Relaxed surfaces of HfW2O6 (Pbcn)

Miller indices refer to the conventional cell with roughly a = 14.6 Å, b = 5.7 Å, c = 4.9 Å. A slab's termination, or an adsorbate's site, needn't be the most stable one. Unless it was free, the lattice is the bulk crystal's, which may come from another functional.

A (310) slab (16 Hf, 96 O and 32 W atoms), relaxed in r2SCAN:
144
Lattice="4.8816 0 0 0 22.5883 0 0 0 29.0904" pbc="T T F"
O 1.983 3.194 7.512
O 2.035 10.956 7.482
O 0.458 14.488 7.512
O 0.406 22.25 7.482
O 0.492 7.053 7.783
O 1.949 18.348 7.783
O 2.97 8.238 8.438
O 4.352 19.532 8.438
W 3.326 10.238 8.545
W 3.997 21.532 8.545
W 3.309 2.579 8.592
O 4.47 4.23 8.577
Hf 3.833 6.194 8.555
W 4.013 13.873 8.592
O 2.853 15.524 8.577
Hf 3.489 17.488 8.555
O 2.847 0.653 8.658
O 4.475 11.947 8.658
O 2.014 5.454 9.324
O 0.296 9.634 9.35
O 0.426 16.748 9.324
O 2.145 20.928 9.35
O 0.347 1.819 9.351
Hf 1.235 7.878 9.445
O 2.094 13.113 9.351
Hf 1.205 19.172 9.445
W 1.375 3.67 9.464
W 1.432 11.288 9.488
W 1.065 14.964 9.464
W 1.009 22.582 9.488
O 4.576 6.711 10.28
O 2.746 18.005 10.28
O 2.965 2.937 10.518
O 2.975 10.449 10.495
O 4.358 14.231 10.518
O 4.347 21.744 10.495
O 2.345 7.728 11.154
O 0.096 19.022 11.154
O 1.734 0.165 11.406
O 0.618 3.842 11.386
O 0.707 11.459 11.406
O 1.823 15.136 11.386
O 3.208 5.215 12.238
W 3.883 7.022 12.224
O 0.15 8.671 12.15
Hf 3.99 10.409 12.208
O 4.115 16.51 12.238
W 3.439 18.317 12.224
O 2.291 19.965 12.15
Hf 3.332 21.703 12.208
W 3.62 3.193 12.287
W 3.702 14.487 12.287
O 4.181 1.237 12.381
O 3.141 12.531 12.381
O 0.882 6.292 12.97
O 1.558 17.586 12.97
W 1.622 4.346 13.085
W 1.873 8.019 13.1
W 0.819 15.64 13.085
W 0.568 19.313 13.1
O 2.051 2.394 13.22
O 2.237 9.977 13.163
O 0.39 13.688 13.22
O 0.203 21.272 13.163
Hf 0.955 0.699 13.33
Hf 1.486 11.993 13.33
O 4.746 3.6 13.886
O 2.576 14.894 13.886
O 4.666 10.985 14.126
O 2.656 22.279 14.126
O 3.446 7.364 14.151
O 3.876 18.658 14.151
O 1.005 8.271 14.939
O 1.435 19.565 14.939
O 2.226 4.649 14.964
O 0.215 15.943 14.964
O 0.135 0.74 15.204
O 2.305 12.034 15.204
Hf 3.927 3.641 15.76
Hf 3.396 14.935 15.76
O 2.83 1.946 15.87
O 4.678 5.657 15.928
O 4.492 13.24 15.87
O 2.644 16.951 15.928
W 4.314 7.615 15.991
W 4.063 11.288 16.006
W 3.009 18.91 15.991
W 3.259 22.582 16.006
O 3.323 9.343 16.121
O 3.999 20.637 16.121
O 0.7 3.103 16.71
O 1.741 14.397 16.71
W 1.261 1.147 16.804
W 1.18 12.441 16.804
Hf 1.549 5.225 16.882
O 2.591 6.963 16.94
W 1.443 8.612 16.867
O 0.767 10.419 16.853
Hf 0.892 16.52 16.882
O 4.731 18.257 16.94
W 0.998 19.906 16.867
O 1.674 21.713 16.853
O 4.263 0.498 17.704
O 3.148 4.175 17.684
O 3.059 11.793 17.704
O 4.175 15.469 17.684
O 4.785 7.907 17.936
O 2.537 19.201 17.936
O 1.917 1.403 18.573
O 0.534 5.185 18.596
O 0.524 12.697 18.573
O 1.906 16.479 18.596
O 2.135 8.923 18.811
O 0.306 20.217 18.811
W 3.506 0.671 19.626
W 3.873 4.346 19.603
Hf 3.676 7.756 19.645
W 3.816 11.965 19.626
W 3.45 15.64 19.603
Hf 3.646 19.05 19.645
O 4.535 2.521 19.739
O 2.737 6.001 19.741
O 2.788 13.815 19.739
O 4.585 17.295 19.741
O 4.455 10.18 19.766
O 2.867 21.474 19.766
O 2.034 3.688 20.433
O 0.406 14.982 20.433
O 0.412 0.11 20.514
W 1.572 1.761 20.499
W 0.885 5.396 20.545
Hf 1.393 9.441 20.536
O 2.029 11.404 20.514
W 0.868 13.055 20.499
W 1.556 16.69 20.545
Hf 1.048 20.735 20.536
O 0.53 7.396 20.653
O 1.911 18.69 20.653
O 2.933 8.581 21.307
O 4.39 19.875 21.307
O 2.899 1.147 21.578
O 4.476 4.679 21.608
O 4.424 12.441 21.578
O 2.846 15.973 21.608

A (001) slab (12 Hf, 72 O and 24 W atoms), relaxed in r2SCAN:
108
Lattice="5.7165 0 0 0 14.701 0 0 0 29.1437" pbc="T T F"
O 1.897 1.276 7.212
O 4.755 6.075 7.212
O 4.613 1.385 7.7
O 1.755 5.965 7.7
O 1.936 11.014 8.031
O 4.794 11.037 8.031
Hf 0.451 0.381 8.312
Hf 3.309 6.97 8.312
W 3.005 2.261 8.373
W 0.147 5.089 8.373
O 1.423 3.592 8.806
O 4.281 3.758 8.806
W 0.351 9.909 8.779
W 3.209 12.143 8.779
O 1.77 8.417 8.931
O 4.629 13.635 8.931
O 4.601 8.583 9.149
O 1.743 13.469 9.149
O 3.224 1.162 9.96
O 0.365 6.189 9.96
O 0.307 1.143 10.126
O 3.165 6.208 10.126
O 0.665 11 10.358
O 3.523 11.052 10.358
W 1.761 2.499 10.476
W 4.619 4.851 10.476
Hf 1.615 7.55 10.843
Hf 4.474 14.501 10.843
W 4.828 9.704 10.873
W 1.97 12.348 10.873
O 3.282 3.476 11.346
O 0.424 3.875 11.346
O 3.361 8.49 11.565
O 0.503 13.562 11.565
O 0.417 8.708 11.996
O 3.275 13.344 11.996
O 1.967 1.437 12.269
O 4.825 5.913 12.269
O 4.769 1.027 12.517
O 1.911 6.324 12.517
O 4.876 10.818 12.804
O 2.018 11.233 12.804
Hf 0.806 0.066 13.231
Hf 3.664 7.284 13.231
W 3.425 2.393 13.279
W 0.567 4.958 13.279
W 0.635 9.849 13.732
W 3.494 12.202 13.732
O 4.811 3.626 13.843
O 1.952 3.724 13.843
O 2.134 8.556 14.185
O 4.992 13.496 14.185
O 4.95 8.532 14.281
O 2.092 13.52 14.281
O 3.624 1.181 14.863
O 0.766 6.169 14.863
O 0.725 1.205 14.959
O 3.583 6.145 14.959
O 3.764 10.977 15.301
O 0.906 11.075 15.301
W 2.223 2.499 15.412
W 5.081 4.852 15.412
Hf 2.052 7.417 15.913
W 5.15 9.743 15.865
W 2.291 12.308 15.865
Hf 4.91 14.635 15.913
O 3.698 3.468 16.339
O 0.84 3.883 16.339
O 3.805 8.378 16.627
O 0.947 13.674 16.627
O 0.892 8.788 16.874
O 3.75 13.264 16.874
O 2.442 1.357 17.147
O 5.3 5.994 17.147
O 5.214 1.139 17.579
O 2.356 6.211 17.579
O 5.292 10.826 17.798
O 2.434 11.225 17.798
Hf 1.243 0.2 18.301
W 3.747 2.354 18.271
W 0.889 4.997 18.271
Hf 4.101 7.151 18.301
W 1.097 9.85 18.668
W 3.955 12.202 18.668
O 2.193 3.649 18.786
O 5.052 3.701 18.786
O 2.551 8.493 19.018
O 5.409 13.558 19.018
O 5.351 8.512 19.184
O 2.493 13.539 19.184
O 3.974 1.232 19.995
O 1.116 6.118 19.995
O 1.088 1.066 20.213
O 3.946 6.284 20.213
O 1.435 10.943 20.337
O 4.293 11.109 20.337
W 2.507 2.558 20.364
W 5.365 4.792 20.364
Hf 2.407 7.731 20.832
W 5.57 9.612 20.77
W 2.711 12.44 20.77
Hf 5.266 14.32 20.832
O 0.922 3.664 21.113
O 3.78 3.687 21.113
O 3.962 8.736 21.443
O 1.104 13.316 21.443
O 0.962 8.626 21.932
O 3.82 13.425 21.932

A (110) slab (12 Hf, 72 O and 24 W atoms), relaxed in r2SCAN:
108
Lattice="4.8816 0 0 0 15.7734 0 0 0 30.4538" pbc="T T F"
O 2.163 7.47 7.471
O 0.278 15.357 7.471
O 1.154 2.379 7.846
O 1.287 10.265 7.846
W 4.704 1.224 8.369
W 2.618 9.11 8.369
O 4.795 5.026 8.504
O 2.528 12.913 8.504
O 2.84 0.199 8.911
Hf 1.06 6.605 8.853
O 4.482 8.086 8.911
Hf 1.381 14.491 8.853
O 3.557 2.613 9.349
O 3.766 10.5 9.349
W 1.735 1.679 9.668
W 0.706 9.566 9.668
O 2.442 5.419 9.913
O 4.88 13.305 9.913
O 0.265 0.236 10.098
O 2.176 8.123 10.098
W 4.236 4.346 10.179
W 3.086 12.232 10.179
O 0.929 3.184 10.588
O 1.511 11.071 10.588
O 4.787 6.22 10.877
O 2.536 14.106 10.877
W 1.346 4.926 11.521
W 1.094 12.813 11.521
O 2.273 1.009 11.553
Hf 3.491 7.615 11.605
O 0.168 8.896 11.553
Hf 3.832 15.502 11.605
O 3.198 4.008 11.935
O 4.124 11.894 11.935
O 1.89 6.693 12.41
O 0.551 14.58 12.41
O 4.614 1.504 12.779
O 2.708 9.391 12.779
O 0.636 4.319 13.194
O 1.805 12.206 13.194
Hf 1.446 0.461 13.41
Hf 0.994 8.348 13.41
O 4.229 7.176 13.597
O 3.093 15.062 13.597
W 3.981 3.147 13.653
W 3.341 11.034 13.653
O 2.188 2.23 14.146
O 0.253 10.117 14.146
O 2.915 4.629 14.687
O 4.407 12.516 14.687
O 1.997 7.565 14.99
O 0.444 15.452 14.99
W 1.054 3.598 15.064
W 1.386 11.484 15.064
W 3.495 6.361 15.39
W 3.827 14.247 15.39
O 4.438 2.393 15.463
O 2.885 10.28 15.463
O 0.474 5.329 15.766
O 1.967 13.216 15.766
O 4.628 7.728 16.308
O 2.694 15.615 16.308
W 1.54 6.811 16.801
W 0.9 14.698 16.801
O 1.788 2.783 16.857
O 0.653 10.669 16.857
Hf 3.435 1.61 17.044
Hf 3.887 9.497 17.044
O 3.077 5.639 17.26
O 4.245 13.526 17.26
O 0.267 0.567 17.675
O 2.174 8.454 17.675
O 4.331 3.265 18.044
O 2.992 11.152 18.044
O 0.757 5.951 18.519
O 1.684 13.837 18.519
Hf 1.05 2.343 18.849
Hf 1.391 10.23 18.849
O 2.609 1.063 18.901
W 3.787 5.032 18.933
O 4.713 8.949 18.901
W 3.535 12.919 18.933
O 2.346 3.739 19.577
O 0.095 11.626 19.577
O 3.37 6.774 19.866
O 3.952 14.661 19.866
W 1.796 5.613 20.275
W 0.645 13.5 20.275
O 4.616 1.836 20.356
O 2.706 9.722 20.356
O 0.002 4.54 20.541
O 2.439 12.426 20.541
W 3.146 0.392 20.786
W 4.176 8.279 20.786
O 1.116 7.345 21.105
O 1.325 15.232 21.105
O 2.042 1.873 21.543
O 0.399 9.759 21.543
Hf 3.501 3.354 21.6
Hf 3.822 11.24 21.6
O 2.354 4.932 21.95
O 0.087 12.819 21.95
W 0.177 0.848 22.085
W 2.264 8.735 22.085
O 3.595 7.58 22.608
O 3.728 15.467 22.608
O 4.604 2.488 22.982
O 2.719 10.375 22.982
